Relaxed crystal structures

Cr2VS4 (Cm), relaxed in r2SCAN:
{"group": "Cm", "cell": {"a": 12.461, "b": 3.47, "c": 5.996, "beta": 117.19}, "sites": [["Cr", "2a", 0, 0, 0], ["Cr", "2a", 0.2705, 0, 0.3001], ["V", "2a", 0.5264, 0, 0.5896], ["S", "2a", 0.1465, 0, 0.8628], ["S", "2a", 0.3788, 0, 0.7505], ["S", "2a", 0.6312, 0, 0.3179], ["S", "2a", 0.8975, 0, 0.2725]]}

VPS3 (C2/m), relaxed in r2SCAN:
{"group": "C2/m", "cell": {"a": 5.913, "b": 10.241, "c": 6.986, "beta": 106.41}, "sites": [["V", "4g", 0, 0.3332, 0], ["P", "4i", 0.0546, 0, 0.1622], ["S", "4i", 0.7438, 0, 0.2361], ["S", "8j", 0.2466, 0.1676, 0.2363]]}

VPS3 (Cmc21), relaxed in r2SCAN:
{"group": "Cmc2_1", "cell": {"a": 10.242, "b": 5.913, "c": 13.41}, "sites": [["V", "8b", 0.3333, 0.1682, 0.25], ["P", "4a", 0, 0.1687, 0.3309], ["P", "4a", 0, 0.1682, 0.1688], ["S", "4a", 0, 0.8332, 0.368], ["S", "4a", 0, 0.5035, 0.1321], ["S", "8b", 0.1676, 0.3359, 0.368], ["S", "8b", 0.1676, 1.0006, 0.1319]]}

V2SCl2 (R3m), relaxed in r2SCAN:
{"group": "R3m", "cell": {"a": 3.551, "c": 27.087}, "sites": [["S", "3a", 0, 0, 0], ["V", "3a", 0, 0, 0.3859], ["V", "3a", 0, 0, 0.2808], ["Cl", "3a", 0, 0, 0.7717], ["Cl", "3a", 0, 0, 0.5616]]}

V2SF2 (R3m), relaxed in r2SCAN:
{"group": "R3m", "cell": {"a": 3.383, "c": 20.731}, "sites": [["S", "3a", 0, 0, 0], ["V", "3a", 0, 0, 0.405], ["V", "3a", 0, 0, 0.2621], ["F", "3a", 0, 0, 0.7841], ["F", "3a", 0, 0, 0.5488]]}

V4S3Cl2 (R3m), relaxed in r2SCAN:
{"group": "R3m", "cell": {"a": 3.546, "c": 44.555}, "sites": [["S", "3a", 0, 0, 0], ["V", "3a", 0, 0, 0.366], ["V", "3a", 0, 0, 0.3007], ["V", "3a", 0, 0, 0.4306], ["V", "3a", 0, 0, 0.2361], ["S", "3a", 0, 0, 0.7319], ["S", "3a", 0, 0, 0.6014], ["Cl", "3a", 0, 0, 0.1292], ["Cl", "3a", 0, 0, 0.8708]]}

V6S5Cl2 (Cm), relaxed in r2SCAN:
{"group": "Cm", "cell": {"a": 6.213, "b": 3.496, "c": 20.783, "beta": 95.59}, "sites": [["S", "2a", 0, 0, 0], ["V", "2a", 0.3525, 0, 0.0703], ["V", "2a", 0.3067, 0, 0.9297], ["V", "2a", 0.3982, 0, 0.211], ["V", "2a", 0.2609, 0, 0.789], ["V", "2a", 0.4429, 0, 0.3504], ["V", "2a", 0.215, 0, 0.6496], ["S", "2a", 0.705, 0, 0.1407], ["S", "2a", 0.6135, 0, 0.8593], ["S", "2a", 0.0915, 0, 0.2813], ["S", "2a", 0.9085, 0, 0.7187], ["Cl", "2a", 0.7958, 0, 0.4193], ["Cl", "2a", 0.5231, 0, 0.5807]]}

V2SCl2 (R3m), relaxed in HSE06:
{"group": "R3m", "cell": {"a": 3.58, "c": 28.949}, "sites": [["S", "3a", 0, 0, 0], ["V", "3a", 0, 0, 0.3833], ["V", "3a", 0, 0, 0.2833], ["Cl", "3a", 0, 0, 0.765], ["Cl", "3a", 0, 0, 0.5683]]}
